Relaxed structures: amorphous Ge27Sn13Se40S20

A learned potential made each cell by melting and quenching, and DFT then relaxed it at 0 K.

A cell of the glass, with its volume free (27 Ge, 20 S, 40 Se and 13 Sn atoms), relaxed in r2SCAN+rVV10:
100
Lattice="14.0726 0 0 0 14.0726 0 0 0 14.0726" pbc="T T T"
Se 8.917 4.129 0.215
Ge 7.305 9.623 0.249
Ge 1.501 4.983 0.308
S 1.118 10.403 0.319
Sn 12.561 10.333 0.415
Se 2.795 13.884 0.401
Sn 4.082 9.59 0.708
Se 9.961 0.287 0.751
Ge 12.403 5.585 0.813
Se 10.809 7.334 1.141
Ge 1.227 12.369 1.31
Se 0.302 6.719 1.389
Se 7.116 7.494 1.359
Se 13.126 13.38 1.429
Sn 7.931 1.912 1.531
S 12.22 3.578 1.683
S 2.057 3.451 1.88
Se 5.811 4.418 2.063
Se 6.308 10.94 2.134
Ge 3.635 4.468 3.063
Sn 9.848 12.703 3.146
S 9.252 5.423 3.549
S 3.405 6.672 3.501
Ge 10.581 7.248 3.498
Sn 7.144 8.858 3.491
Se 1.577 12.172 3.671
Ge 13.565 13.292 3.809
Se 9.552 9.336 4.144
S 10.185 1.163 4.211
Se 7.064 13.651 4.213
Se 13.803 1.434 4.561
Se 3.982 3.007 4.893
Se 12.411 7.215 4.915
Se 11.97 12.036 4.948
S 4.468 11.197 5.025
S 0.775 5.119 5.379
Ge 2.288 6.785 5.459
Se 5.887 7.789 5.455
Ge 8.419 1.034 5.598
Ge 9.468 4.499 5.562
Se 1.477 9.016 5.723
Se 7.483 3.216 5.787
Ge 11.826 1.162 5.994
Ge 6.006 12.471 6.042
Sn 2.641 0.089 6.177
Se 11.519 3.705 6.354
Ge 2.456 4.048 6.406
Ge 3.224 10.344 6.723
Se 9.118 6.496 6.886
Sn 11.335 8.44 7.124
S 7.452 11.113 7.113
Se 5.222 0.277 7.237
S 3.463 5.935 7.178
Ge 6.412 9.129 7.367
Se 8.76 0.192 7.742
Se 1.807 2.326 7.879
S 2.348 12.023 7.864
Sn 11.261 13.084 8.246
S 4.374 9.253 8.3
Se 12.604 6.648 8.658
S 6.3 4.86 8.877
Sn 10.215 2.847 8.964
Ge 8.059 6.152 8.986
Sn 4.24 2.419 9.233
Se 7.635 8.457 9.339
Se 13.577 10.362 9.31
Se 0.177 13.843 9.304
S 12.723 3.323 9.392
Sn 4.575 12.414 9.679
Se 9.791 11.211 9.836
Ge 1.204 5.215 9.918
Ge 4.863 6.225 10.204
Ge 13.52 8.146 10.208
S 10.906 0.668 10.432
Ge 13.035 1.432 10.428
S 3.379 4.449 10.609
S 3.463 0.463 10.663
Se 9.576 5.454 10.731
Ge 11.807 10.697 10.866
Se 1.513 7.449 11.027
S 7.511 2.153 11.309
Se 2.82 11.273 11.447
Ge 1.473 13.49 11.566
Se 11.918 8.606 12.015
Ge 8.053 4.153 12.086
Ge 0.334 4.29 12.216
Sn 9.343 12.797 12.448
Se 6.374 5.819 12.451
Se 12.232 12.327 12.533
Se 0.036 1.868 12.573
S 12.336 5.252 12.641
Se 5.774 9.471 12.567
Se 6.178 13.097 12.708
Se 4.313 2.46 13.11
Ge 6.477 1.377 13.288
Ge 4.045 12.03 13.478
Sn 11.247 2.6 13.578
Ge 4.926 4.571 13.924
S 3.364 6.146 13.866
Se 9.435 10.454 13.916

A cell of the glass, with its volume free (27 Ge, 20 S, 40 Se and 13 Sn atoms), relaxed in r2SCAN+rVV10:
100
Lattice="14.0658 0 0 0 14.0658 0 0 0 14.0658" pbc="T T T"
Se 8.126 0.988 0.118
Ge 11.972 6.997 0.08
Ge 0.761 0.101 0.327
Se 4.154 1.438 0.301
S 2.565 12.599 0.253
Ge 1.426 6.073 0.505
Se 10.128 5.745 0.742
S 1.178 3.884 0.835
Sn 7.185 9.196 0.812
Ge 1.098 10.989 0.772
Se 13.135 12.272 0.94
Ge 6.285 1.888 1.307
Se 6.598 4.198 1.408
S 13.753 7.181 1.432
Se 6.08 11.755 1.356
Se 3.396 6.763 1.592
S 9.124 9.758 2.724
Se 1.938 9.94 2.7
Sn 8.396 12.535 2.831
Ge 1.066 3.902 3.076
Se 5.695 8.499 3.062
S 6.302 0.644 3.182
Sn 8.897 5.958 3.31
Se 12.914 3.295 3.522
Se 1.055 13.797 3.533
S 8.669 3.339 3.884
Sn 4.574 12.549 3.912
Se 2.909 2.624 3.959
Se 12.641 10.837 4.014
Ge 0.849 11.533 4.107
Se 10.864 0.279 4.152
Se 11.417 6.865 4.234
Ge 7.496 9.396 4.195
S 1.549 5.774 4.281
Sn 6.296 2.463 5.142
Se 7.051 11.587 5.111
Ge 9.731 1.984 5.319
Sn 13.115 1.042 5.406
Ge 2.894 4.437 5.526
Se 4.917 5.616 5.702
Sn 12.83 4.964 5.784
Se 8.055 7.614 5.804
S 4.624 0.105 5.937
Ge 10.38 7.868 6.124
Se 2.261 11.317 6.058
Ge 12.427 10.723 6.335
Sn 2.105 0.095 6.508
S 10.337 10.032 6.645
Se 8.02 1.046 6.656
Se 11.092 3.166 6.824
S 13.851 8.965 6.82
S 5.449 8.457 7.407
Se 12.85 12.722 7.421
Se 1.776 3.578 7.476
Ge 5.55 6.278 7.969
Se 11.075 6.583 8.028
Ge 2.313 7.38 8.126
Sn 5.431 13.018 8.162
S 5.248 2.495 8.34
Ge 12.975 7.92 8.579
Sn 1.075 11.342 8.664
Se 7.554 5.418 8.774
Ge 4.946 10.195 8.778
Ge 3.53 3.593 9.116
Se 2.889 13.382 9.07
S 0.446 6.509 9.26
Se 9.533 12.132 9.334
Se 11.606 1.192 9.477
Ge 7.301 3.013 9.497
S 3.897 5.853 9.486
Se 2.909 9.252 9.816
S 12.442 9.601 9.992
Ge 11.512 3.818 10.327
Ge 9.433 0.293 10.63
Se 8.96 8.314 10.622
Ge 8.36 10.638 10.694
S 6.151 10.228 10.768
Se 2.613 2.643 11.088
Ge 11.169 8.413 11.428
Se 5.182 13.52 11.398
S 9.537 3.702 11.471
Ge 12.604 1.034 11.608
S 6.247 3.212 11.826
Se 0.504 13.797 11.751
Se 12.396 6.414 11.867
Ge 4.638 1.72 12.032
Ge 2.904 10.983 12.099
S 12.926 3.13 12.297
Se 2.029 6.542 12.341
Sn 12.746 11.671 12.317
Se 6.005 6.695 12.806
Se 0.748 9.785 12.832
Se 10.878 14.057 12.822
Se 8.766 11.384 12.939
Sn 6.834 13.02 13.327
Ge 3.93 7.547 13.442
Ge 4.961 4.572 13.584
Sn 10.513 3.046 13.706
Se 11.186 9.252 13.68
S 4.141 9.731 13.676

A cell of the glass, with its volume free (27 Ge, 20 S, 40 Se and 13 Sn atoms), relaxed in r2SCAN+rVV10:
100
Lattice="14.0419 0 0 0 14.0419 0 0 0 14.0419" pbc="T T T"
Se 6.091 1.393 0.433
Se 13.67 4.431 0.564
S 10.547 6.855 0.647
Se 10.618 10.316 0.829
S 6.014 5.572 0.999
S 6.952 11.801 1.057
Ge 4.027 6.479 1.308
Se 0.916 11.344 1.414
Se 4.14 8.809 1.749
Ge 6.087 13.652 1.985
Ge 9.937 8.427 2.147
Se 7.543 8.416 2.222
S 11.232 2.291 2.282
Sn 7.732 2.615 2.272
Se 3.759 13.208 2.324
Se 0.429 7.591 2.448
Ge 1.901 9.358 2.389
Ge 13.318 3.112 2.512
Se 2.911 4.687 2.479
Ge 7.452 10.687 2.911
Sn 10.448 4.832 3.025
Se 12.303 12.998 2.963
Se 0.979 1.658 3.054
S 9.437 11.419 3.654
Se 7.379 0.402 3.761
Ge 10.833 0.582 4.067
S 12.857 4.704 4.064
Ge 3.876 11.793 4.196
S 6.176 3.733 4.288
Se 10.633 7.885 4.331
Sn 12.678 9.778 4.29
S 2.167 10.355 4.406
Ge 0.04 13.735 4.446
Ge 4.099 4.598 4.563
Sn 1.054 6.165 4.792
Se 6.003 10.881 4.774
Se 9.45 3.506 5.21
Se 4.329 6.735 5.532
Ge 7.606 4.96 5.815
Sn 7.092 7.837 5.897
Se 12.577 1.338 5.993
Se 3.125 3.074 6.02
S 3.415 13.099 5.962
Sn 9.698 11.495 6.116
Se 0.069 8.309 6.228
Sn 5.553 1.81 6.29
Se 12.137 11.245 6.577
Ge 11.544 4.152 6.738
Se 8.988 13.916 6.749
S 4.208 9.698 7.32
Se 0.325 4.934 7.518
Se 8.54 9.787 7.572
Ge 10.998 0.684 7.699
Ge 4.176 11.867 7.678
Se 6.864 3.799 7.793
Se 10.808 6.445 7.916
Ge 13.167 6.913 7.937
Sn 4.592 5.43 8.12
S 6.221 12.592 8.157
S 6.586 7.198 8.381
S 0.878 1.371 8.627
Se 10.575 2.774 8.732
Se 2.448 12.638 9.111
Sn 1.512 9.485 9.236
Ge 5.588 9.165 9.262
Sn 10.623 10.088 9.516
Se 11.658 13.302 9.537
Se 4.67 1.743 9.716
Sn 13.458 3.323 9.68
S 3.562 7.79 9.918
Se 8.069 0.904 9.989
Se 13.54 7.924 10.006
Ge 5.945 13.784 10.019
Ge 2.295 1.636 10.252
Sn 10.007 5.695 10.664
Ge 9.627 13.285 10.848
Se 2.077 3.891 10.887
S 8.812 11.3 10.975
Se 5.677 5.03 11.406
Ge 3.052 12.436 11.395
S 9.866 8.224 11.482
S 12.37 5.406 11.616
Ge 4.439 7.033 11.817
Se 5.386 12.299 11.8
S 12.725 1.765 12.021
Se 2.11 10.311 12.034
Se 2.053 0.337 12.294
S 12.716 12.153 12.405
S 5.935 8.385 12.632
Ge 8.267 1.935 12.655
Sn 3.745 3.707 13.004
Ge 12.084 3.66 12.987
Ge 7.218 6.438 13.143
Se 13.469 8.475 13.135
Se 9.746 13.982 13.173
Se 2.667 6.347 13.328
Ge 11.103 8.557 13.332
Se 9.731 3.803 13.391
Ge 0.058 10.738 13.351
Ge 12.359 0.127 13.777

A cell of the glass, with its volume free (27 Ge, 20 S, 40 Se and 13 Sn atoms), relaxed in r2SCAN+rVV10:
100
Lattice="13.9494 0 0 0 13.9494 0 0 0 13.9494" pbc="T T T"
Se 12.594 7.263 0.62
Ge 1.883 10.63 0.597
S 7.28 3.576 0.708
Ge 7.915 9.996 0.838
Se 2.838 5.883 0.919
Ge 6.122 1.711 1.217
Se 3.851 9.441 1.178
Se 9.992 9.582 1.818
Ge 9.548 1.148 1.909
S 4.223 2.537 2.18
Se 8.742 6.517 2.397
S 11.181 13.703 2.529
Ge 8.251 4.237 2.635
Se 0.553 10.847 2.601
Se 7.405 0.364 2.721
Sn 11.41 5.95 2.7
S 10.172 3.082 2.82
Ge 5.106 4.781 2.806
Se 6.65 10.397 2.837
Se 0.489 3.786 3
Ge 1.991 5.603 3.088
Se 3.975 12.952 3.068
S 0.689 0.548 3.425
S 1.105 7.613 3.386
Ge 1.747 12.558 3.786
Sn 6.28 7.842 4.094
Sn 9.034 10.938 4.135
Ge 12.574 0.296 4.272
S 11.61 8.197 4.315
Se 6.786 3.601 4.433
S 3.588 5.222 4.546
Ge 13.674 7.612 5.117
Ge 0.253 3.584 5.345
Ge 4.472 13.052 5.393
Se 4.218 9.147 5.61
Se 12.391 12.238 5.557
Se 12.258 2.228 5.677
Se 9.823 5.125 5.807
Se 8.253 8.772 5.826
Ge 10.202 7.43 6.006
Se 6.399 11.686 5.986
Se 9.245 0.706 6.145
Se 2.284 12.373 6.143
S 5.167 1.018 6.283
Ge 7.363 5.283 6.326
Se 13.272 5.577 6.307
S 0.5 9.197 6.399
Ge 2.461 7.727 6.661
Se 2.081 2.987 6.769
Ge 10.703 13.066 7.125
Sn 7.104 13.812 7.325
Ge 12.024 10.148 7.525
S 7.416 3.35 7.811
Se 9.575 11.201 7.92
Se 11.31 7.852 8.034
Sn 4.493 10.528 7.992
Ge 0.663 1.067 8.164
Se 4.5 5.678 8.191
Sn 1.719 5.219 8.516
S 11.879 0.164 8.713
Sn 11.292 4.375 8.732
Se 2.448 8.712 9.031
S 6.166 8.833 9.039
Sn 4.838 3.081 9.283
Se 9.021 6.124 9.447
Ge 4.454 7.583 9.633
S 13.659 2.665 9.713
Se 13.075 10.539 9.746
Se 6.67 13.571 9.76
Ge 8.128 3.953 9.881
Se 2.506 0.554 10.084
S 9.917 2.637 10.235
Ge 12.065 12.561 10.356
S 2.784 4.166 10.742
Sn 7.797 11.107 10.68
Se 12.439 5.679 10.885
Ge 1.427 2.429 11.115
S 9.99 12.679 11.172
Se 6.36 3.852 11.339
Ge 1.471 12.341 11.38
Ge 10.314 6.555 11.516
S 10.204 8.727 11.725
Se 4.867 11.096 11.706
Se 4.184 7.07 11.941
Se 13.324 13.455 12.118
Sn 11.244 3.368 12.459
Se 0.947 9.477 12.725
S 9.522 5.196 13.031
Sn 0.781 6.663 13.019
Ge 4.904 9.101 12.992
Se 5.45 0.802 13.079
Se 1.1 2.435 13.424
Se 9.452 1.075 13.523
Sn 11.863 9.66 13.487
S 7.923 11.854 13.53
Ge 10.268 12.585 13.508
Sn 3.63 3.437 13.622
Se 7.015 8.188 13.554
Se 2.348 12.877 13.821
Ge 4.944 12.419 13.944

A cell of the glass, with its volume free (27 Ge, 20 S, 40 Se and 13 Sn atoms), relaxed in r2SCAN+rVV10:
100
Lattice="14.0745 0 0 0 14.0745 0 0 0 14.0745" pbc="T T T"
Ge 10.324 12.364 0.103
Sn 12.019 1.893 0.263
S 7.677 3.44 0.308
Se 1.894 5.336 0.413
Sn 6.427 8.621 0.435
Se 13.899 10.025 0.484
S 3.009 12.371 0.636
Se 12.647 6.499 0.822
Ge 3.55 6.865 0.875
Ge 5.197 12.206 1.002
Se 6.311 0.186 1.183
Se 8.53 11.284 1.218
Ge 11.828 8.98 1.361
Se 5.629 6.178 1.814
S 11.717 12.442 1.878
Ge 8.684 4.118 2.175
S 2.357 8.288 2.166
S 9.291 6.246 2.294
S 5.611 10.443 2.45
Se 10.671 2.832 2.531
Se 3.587 2.481 2.944
Ge 9.9 11.839 3.061
Se 0.094 0.773 3.177
Ge 3.64 9.64 3.34
Sn 11.56 5.619 3.36
Se 13.025 8.334 3.551
Sn 5.845 1.071 3.667
Se 7.272 3.682 4.041
Se 2.18 11.336 3.986
Se 9.335 13.894 4.126
Ge 2.235 0.859 4.188
S 2.26 5.582 4.493
Se 9.721 9.961 4.475
Ge 3.865 13.013 4.552
Sn 13.406 2.546 5
S 4.643 8.451 4.974
Se 13.014 11.883 5.042
Ge 12 9.718 5.139
Sn 3.845 3.812 5.382
Ge 2.917 7.232 5.768
Sn 9.263 3.087 5.925
S 6.846 11.45 5.868
S 10.511 5.475 6.065
S 1.321 8.784 6.089
Ge 8.364 13.079 6.092
Se 1.749 2.119 6.225
S 7.169 0.856 6.609
Se 7.776 8.068 6.688
S 12.247 0.984 6.891
Ge 12.084 12.853 6.979
Se 3.731 13.294 7.047
Se 11.884 8.795 7.334
Ge 8.943 6.158 7.452
S 7.55 4.399 7.587
Ge 5.563 11.964 7.642
Ge 0.003 7.904 7.664
Se 9.894 12.214 7.687
Se 14.063 5.507 7.774
Se 3.889 6.391 7.807
S 4.95 9.952 8.491
Ge 14.048 0.608 8.815
Ge 7.293 0.868 8.836
Ge 6.879 8.815 8.764
Ge 2.078 5.306 8.924
Sn 1.81 10.819 8.901
Se 13.216 12.238 9.04
Se 2.396 2.973 9.363
S 10.063 6.311 9.43
Se 9.372 1.737 9.486
Se 5.643 2.364 9.578
S 0.817 8.567 9.593
Se 6.801 12.737 9.559
Se 8.598 9.797 10.119
Sn 7.861 3.959 10.169
Se 6.426 6.979 10.24
Se 12.379 1.378 10.537
Ge 8.706 7.52 10.782
Sn 13.191 4.083 10.904
Sn 10.444 13.473 10.855
S 2.191 5.852 11.125
Se 3.526 0.071 11.306
Se 12.609 7.134 11.368
Ge 0.652 0.528 11.537
Se 2.144 10.599 11.597
Ge 2.604 3.703 11.685
Sn 5.874 1.106 12.134
Ge 13.423 11.131 12.348
Se 10.969 3.855 12.515
S 10.908 11.118 12.485
Ge 3.591 12.153 12.539
S 0.822 2.695 12.666
Se 5.91 11.491 12.894
Ge 11.277 6.168 13.006
Se 4.464 3.255 13.137
Se 9.098 7.195 13.101
Sn 0.751 7.758 13.112
Se 4.254 8.114 13.092
Se 9.787 0.477 13.388
Se 13.931 13.362 13.448
Ge 6.338 5.183 13.535

A cell of the glass, with its volume free (27 Ge, 20 S, 40 Se and 13 Sn atoms), relaxed in r2SCAN+rVV10:
100
Lattice="14.1372 0 0 0 14.1372 0 0 0 14.1372" pbc="T T T"
S 2.227 9.859 0.016
Se 10.109 13.736 0.039
Se 13.268 2.062 0.263
Sn 1.936 1.448 0.495
Ge 6.755 1.62 0.504
S 6.435 10.047 0.994
Se 4.83 2.843 1.097
Se 4.568 6.724 1.155
Sn 9.999 2.552 1.504
Se 0.849 13.289 1.613
Se 10.219 9.68 1.669
Ge 11.466 6.355 1.797
S 7.759 1.388 2.519
Ge 13.545 2.7 2.542
Sn 7.039 5.702 2.512
Ge 8.04 9.652 2.517
Se 13.559 5.089 2.648
Ge 13.982 9.401 2.59
Sn 3.575 9.105 2.667
Se 4.304 13.03 2.821
Se 9.787 4.893 3.024
Se 1.65 2.279 3.11
S 1.424 7.689 3.213
Se 7.988 11.931 3.302
Sn 5.397 1.971 3.619
S 1.547 10.809 3.691
Se 11.818 1.727 3.814
Ge 1.964 13.134 3.924
Se 7.544 7.967 4.011
Se 11.865 12.496 4.237
Ge 5.877 12.203 4.362
S 12.767 8.716 4.643
Se 5.902 4.629 4.861
Ge 10.901 3.751 5.063
Se 4.172 8.357 5.352
Sn 1.29 8.982 5.549
Se 9.01 2.153 5.553
Ge 12.046 10.605 5.561
Ge 9.72 12.629 5.591
Ge 5.078 10.434 5.88
Se 6.494 13.804 6.133
Se 2.96 1.522 6.336
Ge 7.596 3.792 6.348
S 10.022 10.402 6.385
S 13.693 0.557 6.68
Sn 2.503 5.167 6.697
Se 13.952 4.269 6.809
Se 3.247 11.762 6.805
Se 8.743 5.808 6.88
S 6.885 10.055 7.125
Ge 4.359 13.857 7.126
S 13.586 11.051 7.221
Ge 13.389 2.293 8.026
Ge 12.873 13.021 7.971
Se 10.634 13.646 8.026
S 6.55 3.02 8.168
Se 11.713 7.011 8.169
Se 1.37 7.13 8.161
Ge 5.5 5.055 8.386
Ge 10.314 5.126 8.535
Ge 2.732 2.021 8.643
Se 11.071 2.755 8.612
Ge 13.668 5.829 8.76
S 3.277 4.182 9.042
Se 4.14 8.374 8.982
Ge 6.106 9.728 9.19
Se 4.245 0.328 9.491
Sn 9.225 11.759 9.56
S 0.743 2.116 9.711
Se 8.137 8.47 9.769
Sn 2.855 11.878 10.086
Se 13.863 13.242 10.136
Se 5.651 11.765 10.235
S 11.278 10.35 10.314
Se 0.659 9.49 10.609
Se 8.55 0.052 10.819
Se 9.371 4.978 10.782
S 13.385 4.983 10.753
Se 5.671 5.463 11.11
Ge 13.129 11.19 11.067
Ge 7.745 6.684 11.248
Ge 4.239 7.455 11.163
Sn 11.776 6.876 11.789
Se 2.308 6.567 12.129
Sn 10.328 1.545 12.279
S 5.226 9.075 12.272
S 8.212 10.932 12.309
Se 2.607 13.172 12.502
Ge 1.082 8.529 12.734
Ge 8.257 13.067 12.918
Sn 10.038 9.383 13.17
Se 8.141 3.01 13.317
Se 13.032 11.618 13.387
S 8.031 7.162 13.475
S 13.457 7.733 13.745
Se 6.109 13.669 13.726
S 11.38 5.16 13.791
Ge 1.226 11.877 13.849
Sn 13.956 4.843 13.992
Ge 6.006 8.12 14.132
